Relaxed structures from a DFT study of an N vacancy near the interface of Si3N4 on Si(001)

They can include metastable forms and reference structures, such as a clean host or a free molecule. Learned potentials proposed many of the starting structures, and made any amorphous part.

A periodic cell (H36N143Si326, charge -1), relaxed in HSE06:
505
Lattice="11.5491 11.5491 0 -11.5491 11.5491 0 0.5542 0.4135 28.1478" pbc="T T T"
Si -4.99 8.934 0.041
Si 6.491 8.861 -0.002
N 6.91 15.071 0.046
N -0.07 5.062 0.082
N -4.987 10.619 0.145
N 6.546 10.556 0.127
H -4.236 14.038 0.067
N -4.609 14.994 0.07
N -0.128 16.562 0.126
H 0.139 6.035 0.268
H 0.086 17.543 0.252
N -7.416 15.595 0.374
N 4.067 15.484 0.477
N 4.164 11.748 0.585
N -7.39 11.766 0.576
Si -1.826 11.997 0.821
Si 9.697 11.992 0.798
Si -1.559 4.564 0.948
Si -1.887 19.994 0.935
Si -1.828 8.469 0.973
Si -1.63 16.111 0.981
Si 2.6 3.521 1.061
Si -9.003 11.543 1.232
Si 2.51 15.011 1.156
Si -5.869 15.346 1.182
Si 5.673 15.334 1.215
Si 2.558 11.513 1.25
Si 2.822 7.72 1.371
Si -5.907 11.401 1.419
Si 5.653 11.366 1.408
Si 2.823 19.275 1.35
Si -6.333 7.822 1.562
Si 5.205 7.799 1.588
Si -1.566 2.372 2.197
Si -1.581 13.921 2.224
Si 2.154 5.651 2.341
Si -1.753 6.381 2.366
Si 2.136 17.208 2.352
Si -1.775 17.939 2.379
Si -5.648 5.795 2.512
Si -1.914 10.2 2.496
Si 9.605 10.185 2.462
Si -5.643 17.325 2.523
Si 2.167 9.64 2.597
Si -9.389 9.652 2.574
Si 6.009 13.436 2.564
Si -5.564 13.464 2.57
Si -9.241 13.415 2.651
Si 2.282 13.353 2.713
Si -5.835 9.669 2.94
Si 5.715 9.655 2.946
Si 0.206 6.046 3.696
Si -3.518 13.709 3.722
Si 8.049 13.708 3.714
Si 0.189 17.601 3.701
Si 0.086 21.423 3.747
Si 0.232 2.161 3.752
Si -3.655 6.044 3.765
Si 0.101 9.879 3.778
Si 0.208 13.698 3.79
Si -3.664 17.599 3.784
Si 3.983 5.759 3.893
Si 3.979 17.314 3.888
Si -3.725 9.847 3.96
Si 7.823 9.844 3.961
Si -7.4 13.479 4.053
Si 4.165 13.469 4.056
Si -7.715 9.733 4.222
Si 3.843 9.73 4.236
Si -3.615 4.074 5.112
Si 0.187 4.104 5.104
Si 0.177 7.917 5.142
Si -3.617 15.624 5.122
Si 0.186 15.657 5.114
Si 0.171 19.475 5.137
Si 0.174 0.229 5.163
Si -3.688 7.88 5.239
Si -3.657 11.821 5.228
Si 0.168 11.774 5.197
Si 7.901 11.82 5.223
Si 3.957 7.689 5.321
Si 7.859 7.884 5.25
Si -7.5 15.469 5.309
Si 4.055 15.468 5.301
Si 3.953 19.245 5.314
Si -7.546 11.671 5.49
Si 4.012 11.669 5.502
Si -1.717 4.054 6.512
Si -1.719 15.604 6.519
Si 2.063 4.028 6.564
Si -5.615 7.836 6.594
Si 2.029 7.842 6.615
Si 5.934 7.837 6.604
Si -1.733 7.854 6.551
Si -1.74 11.728 6.601
Si 9.822 11.733 6.586
Si -5.527 15.579 6.565
Si 2.068 15.578 6.562
Si 6.025 15.579 6.559
Si -1.733 19.407 6.555
Si 2.024 19.395 6.61
Si -9.54 11.749 6.678
Si -5.539 11.736 6.683
Si 6.021 11.735 6.687
Si 2.017 11.752 6.691
Si -1.735 2.148 7.913
Si -1.735 5.945 7.935
Si -1.74 9.766 7.949
Si 9.814 9.773 7.945
Si -1.738 13.698 7.92
Si -1.736 17.496 7.938
Si 2.035 2.149 7.983
Si -5.581 5.931 7.957
Si 2.054 5.929 7.961
Si 5.968 5.93 7.963
Si -9.481 9.768 7.97
Si -5.577 9.755 7.97
Si 2.072 9.766 7.974
Si 5.976 9.755 7.977
Si -5.575 13.695 7.982
Si 2.039 13.703 7.988
Si 5.979 13.696 7.981
Si 2.055 17.481 7.958
Si 0.135 2.148 9.348
Si -3.662 5.948 9.309
Si 0.162 5.932 9.338
Si 4.008 5.956 9.288
Si -3.665 9.739 9.336
Si 0.17 9.743 9.349
Si 7.891 9.741 9.337
Si -7.531 9.774 9.301
Si 4.021 9.774 9.306
Si -7.546 13.703 9.294
Si -3.643 13.7 9.317
Si 4.009 13.704 9.295
Si 7.911 13.699 9.314
Si -3.661 17.497 9.314
Si 0.163 17.48 9.336
Si 4.009 17.507 9.283
Si 0.137 13.699 9.35
Si 0.169 21.294 9.35
Si -7.536 11.733 10.593
Si -3.662 11.732 10.6
Si 0.169 11.722 10.624
Si 4.018 11.735 10.595
Si 7.891 11.733 10.602
Si 11.715 11.724 10.626
Si -3.67 4.066 10.712
Si 0.165 4.06 10.74
Si 3.994 4.07 10.682
Si -3.679 7.819 10.737
Si 0.176 7.818 10.748
Si 4.014 7.847 10.701
Si 7.872 7.82 10.739
Si -3.673 15.616 10.716
Si 0.163 15.61 10.742
Si 3.997 15.621 10.679
Si 0.175 19.366 10.746
Si 4.013 19.396 10.697
Si -5.604 11.772 11.919
Si 5.95 11.772 11.922
Si -1.752 11.671 11.958
Si 9.797 11.673 11.966
Si -9.448 11.753 11.957
Si 2.104 11.754 11.956
Si -5.64 15.636 12.044
Si 5.912 15.635 12.041
Si -1.754 4.074 12.087
Si 2.106 4.079 12.098
Si -5.634 7.829 12.097
Si -1.757 7.787 12.107
Si 2.117 7.831 12.123
Si 5.918 7.83 12.1
Si -1.756 15.623 12.091
Si 2.107 15.63 12.094
Si -1.755 19.334 12.109
Si 2.117 19.38 12.12
Si -5.577 9.87 13.275
Si 2.074 9.858 13.331
Si 5.979 9.871 13.277
Si -1.74 13.606 13.258
Si 9.807 13.612 13.263
Si -5.671 13.676 13.311
Si 2.145 13.654 13.35
Si 5.883 13.678 13.312
Si 2.069 21.405 13.33
Si 2.144 2.101 13.355
Si -1.762 9.765 13.351
Si 9.793 9.761 13.355
Si -1.752 5.919 13.591
Si 2.134 5.931 13.604
Si 5.877 5.914 13.562
Si -1.755 17.468 13.596
Si 2.135 17.481 13.6
Si 5.878 17.462 13.559
Si -3.693 13.568 14.513
Si 7.856 13.578 14.525
Si 0.174 2.025 14.593
Si -7.508 10.018 14.57
Si 4.049 10.02 14.57
Si 0.178 13.577 14.589
Si -3.695 9.744 14.678
Si 7.863 9.741 14.682
Si 0.15 9.788 14.705
Si 0.154 21.328 14.715
Si -7.526 13.743 14.793
Si 4.024 13.747 14.787
Si -3.741 5.844 14.919
Si -3.744 17.397 14.927
Si 0.203 5.927 14.986
Si 0.208 17.476 14.985
Si 4.019 5.921 15.116
Si 4.02 17.473 15.111
Si -3.718 11.73 15.921
Si 7.852 11.733 15.917
Si -7.445 8.218 15.974
Si 4.101 8.218 15.973
Si 0.087 11.733 16.016
Si 11.636 11.727 16.02
Si 0.165 3.79 16.098
Si -3.787 7.868 16.141
Si -7.544 11.825 16.124
Si 4.013 11.834 16.119
Si -3.681 15.279 16.066
Si 0.176 15.342 16.095
Si 7.862 15.289 16.084
Si 7.762 7.873 16.155
Si 0.267 7.992 16.235
Si 0.28 19.528 16.249
Si -7.553 15.353 16.58
Si 3.997 15.358 16.573
H -1.963 9.818 17.103
H 9.617 9.806 17.132
Si -1.755 3.151 17.288
Si -1.825 8.331 17.301
Si -1.877 12.24 17.268
Si 9.682 12.225 17.289
Si -1.746 14.707 17.278
Si -1.814 19.864 17.313
Si 2.329 8.69 17.382
Si -5.537 11.697 17.397
Si 6.032 11.723 17.379
Si -9.565 11.786 17.398
Si 1.99 11.795 17.39
Si 2.345 20.229 17.402
Si -5.654 8.521 17.459
Si 5.889 8.548 17.457
Si -5.37 14.73 17.631
Si 1.806 3.309 17.732
Si 6.169 14.768 17.659
Si 1.816 14.865 17.735
N 6.088 10.156 18.144
N -5.473 10.122 18.166
N 2.1 10.256 18.243
N -9.447 10.247 18.258
N 1.625 1.639 18.471
N 2.73 7.433 18.51
N -5.304 13.088 18.471
N 6.28 13.108 18.464
N 1.643 13.197 18.469
N 2.768 18.979 18.548
N -5.906 7.372 18.736
N 5.603 7.44 18.737
H -5.175 6.673 18.816
H 0.002 7.162 18.834
N -1.747 3.993 18.873
N 1.329 4.515 18.934
H -4.741 10.087 18.883
H 6.782 10.11 18.895
N -1.72 15.536 18.871
N -4.854 15.832 18.899
N 1.342 16.074 18.948
H 0.037 18.742 18.892
N 6.652 15.88 18.958
H 6.404 7.044 19.214
N 3.988 5.123 19.373
Si 4.145 6.871 19.403
N -0.431 9.901 19.388
Si 9.936 11.135 19.407
Si -1.623 11.165 19.377
N 4.021 16.642 19.445
Si 4.173 18.377 19.415
N -0.409 21.422 19.449
Si 1.316 7.315 19.494
Si 1.357 18.882 19.542
Si -1.732 8.725 19.612
Si -1.72 20.245 19.628
Si -3.319 4.059 19.683
Si -3.305 15.575 19.667
Si -0.217 4.242 19.76
Si 1.226 10.15 19.769
Si -0.206 15.782 19.772
Si 1.254 21.703 19.801
Si 0.791 1.366 20.042
Si 0.808 12.912 20.036
N -2.786 10.089 20.129
N 8.764 10.055 20.134
Si -6.157 15.947 20.102
N -0.853 12.429 20.171
N 10.684 12.404 20.213
Si 6.427 13.237 20.23
Si -5.111 13.271 20.231
Si 5.375 15.847 20.206
Si 2.479 4.908 20.252
Si 2.474 16.442 20.274
H -1.473 13.2 20.388
H 10.066 13.181 20.418
N 1.55 8.714 20.51
N 1.643 20.28 20.548
N 0.501 2.918 20.649
N -3.638 14.105 20.587
N 7.839 14.163 20.622
N 5.121 14.251 20.723
N 0.546 14.466 20.665
N 1.688 6.321 20.785
N -9.934 11.548 20.806
N 1.603 11.527 20.798
N -6.321 14.377 20.777
N 1.741 17.88 20.823
H 3.983 10.145 20.932
H -7.545 10.26 20.904
N -2.255 7.766 20.982
H -5.41 8.721 21.022
N -2.267 19.275 20.984
N -3.152 5.037 21.099
N 4.058 7.259 21.135
N -3.132 16.513 21.112
N 4.151 18.72 21.188
N -0.609 5.051 21.271
H 6.054 8.52 21.252
N -0.598 16.581 21.293
N -5.751 17.09 21.271
Si 2.487 7.72 21.509
N 6.016 12.111 21.525
N -5.556 12.159 21.518
Si 2.575 19.271 21.536
H -5.007 5.774 21.617
Si -3.191 9.23 21.603
Si 8.337 9.187 21.598
Si -1.95 6.15 21.688
N 6.615 9.221 21.733
N -4.917 9.264 21.727
N 5.784 16.657 21.672
Si -1.972 17.666 21.704
N 3.132 4.421 21.787
N 3.104 15.931 21.822
H -4.916 16.889 21.786
N -7.546 10.432 21.909
N 3.998 10.408 21.915
Si -0.286 3.479 22.044
Si -3.147 15.041 21.991
Si 8.334 15.12 22.005
Si -0.267 15.001 22.056
Si 4.35 5.796 22.176
Si -8.87 11.529 22.235
Si 2.66 11.478 22.232
Si 4.906 13.333 22.177
Si -6.62 13.418 22.191
Si 4.292 17.258 22.219
Si -5.835 10.615 22.3
Si 5.706 10.568 22.306
N -8.343 13.182 22.35
N -1.742 2.74 22.384
N 3.188 13.127 22.366
N -1.69 14.204 22.384
H 0.021 8.744 22.485
H 0.028 20.243 22.454
Si 2.553 3.18 22.829
H -0.524 11.569 22.83
H 10.992 11.568 22.83
Si 2.532 14.659 22.844
N -0.265 7.951 23.044
N -0.252 19.469 23.043
N 2.351 8.135 23.082
N 2.403 19.644 23.118
N 0.864 3.079 23.201
N -2.581 9.536 23.239
N 8.972 9.521 23.219
N 0.855 14.597 23.236
N -2.274 6.415 23.418
N -2.312 17.963 23.425
N -3.42 15.32 23.708
N 8.032 15.34 23.715
Si -1.743 8.077 23.834
N -9.454 10.879 23.801
N 2.101 10.861 23.812
N -0.654 11.518 23.837
N 10.874 11.514 23.839
N 5.454 13.56 23.839
Si -1.744 19.61 23.817
N 4.209 6.113 23.882
Si 1.091 7.443 23.934
N -3.305 12.478 23.894
N 8.243 12.48 23.921
N -6.104 13.543 23.866
Si -2.372 13.918 23.93
Si 9.148 13.946 23.923
N 4.234 17.5 23.927
Si 1.105 18.984 23.944
N -5.468 10.81 24.015
N 6.05 10.793 24.025
N 1.394 5.817 24.096
N 1.385 17.347 24.124
Si 9.216 11.037 24.205
Si -2.314 11.062 24.202
Si -5.844 16.604 24.215
H 4.368 7.833 24.339
Si 2.657 9.258 24.303
H 4.401 19.486 24.268
Si 2.65 20.832 24.305
N 3.104 3.593 24.389
N 3.106 15.075 24.386
Si -3.137 5.31 24.486
H 0.659 5.279 24.537
Si -4.945 12.418 24.475
Si 6.593 12.398 24.474
Si -3.173 16.868 24.516
H 0.627 16.828 24.553
Si 2.924 5.319 24.707
N -7.272 8.844 24.705
N 4.26 8.782 24.736
Si 0.512 2.8 24.83
Si 0.81 11.548 24.789
Si 2.849 16.749 24.764
Si 0.795 23.119 24.778
N -4.488 6.274 24.911
Si 0.48 14.301 24.862
N -4.612 17.699 24.935
Si 5.506 17.184 25.029
N -1.199 2.566 25.055
N -1.217 14.053 25.105
Si 4.484 14.331 25.086
Si -7.072 14.371 25.093
N 1.386 8.457 25.316
Si 5.535 9.715 25.302
Si -5.992 9.769 25.291
N 1.374 20.024 25.311
N 1.319 1.51 25.529
N -1.472 19.916 25.537
N -1.454 8.396 25.557
N 1.324 13.034 25.552
N -6.262 15.736 25.728
N 5.249 15.683 25.8
N 0.472 4.132 25.909
N 8.737 10.726 25.86
N -2.734 10.819 25.878
N 0.43 15.641 25.921
N -2.392 4.893 26.015
N -2.399 16.448 26.028
N 0.325 22.292 26.149
Si -1.17 3.757 26.249
N 0.342 10.728 26.163
N -4.953 12.538 26.215
N 6.575 12.524 26.214
Si 0.068 20.614 26.241
N 6.863 8.697 26.294
N -4.561 8.822 26.298
Si 0.107 9.051 26.259
Si 8.73 9.095 26.331
N -7.603 13.278 26.319
N 3.943 13.275 26.337
Si -1.212 15.283 26.264
Si 6.49 6.819 26.441
Si -2.729 9.21 26.368
N 2.944 5.493 26.458
Si -4.763 7.057 26.459
N -6.779 10.572 26.54
N 4.742 10.558 26.533
N 2.835 16.881 26.507
N 5.207 18.06 26.577
Si 4.629 5.215 26.935
Si -9.218 13.296 26.933
H -7.516 10.043 26.983
H 3.995 10.043 26.975
Si 7.987 11.86 27.041
Si -6.499 12.18 27.006
Si 5.04 12.155 27.01
Si 2.326 13.262 26.96
Si 1.537 4.668 27.121
Si -3.537 11.918 27.055
Si 4.461 16.602 27.082
Si 1.44 16.121 27.184
H -1.233 3.234 27.618
Si -2.927 5.078 27.679
N -3.743 6.567 27.708
H -1.271 14.81 27.651
Si -2.98 16.612 27.679
N -3.941 18.008 27.699
Si 0.455 11.076 27.839
Si 0.435 22.642 27.825
N 2.157 3.254 27.883
N 9.025 12.818 27.883
N -2.501 12.851 27.924
N 8.773 8.867 28.039
N 0.051 9.255 28.03
N -9.528 11.925 28.001
N 2.044 11.882 28.015
N 2.085 14.729 27.959
H -3.379 18.791 28.027
N -0.003 20.812 28.006
H -3.158 7.304 28.089
H 3.01 8.314 28.083
N -2.707 8.982 28.076
H 7.785 14.514 28.113
H 2.998 19.861 28.067
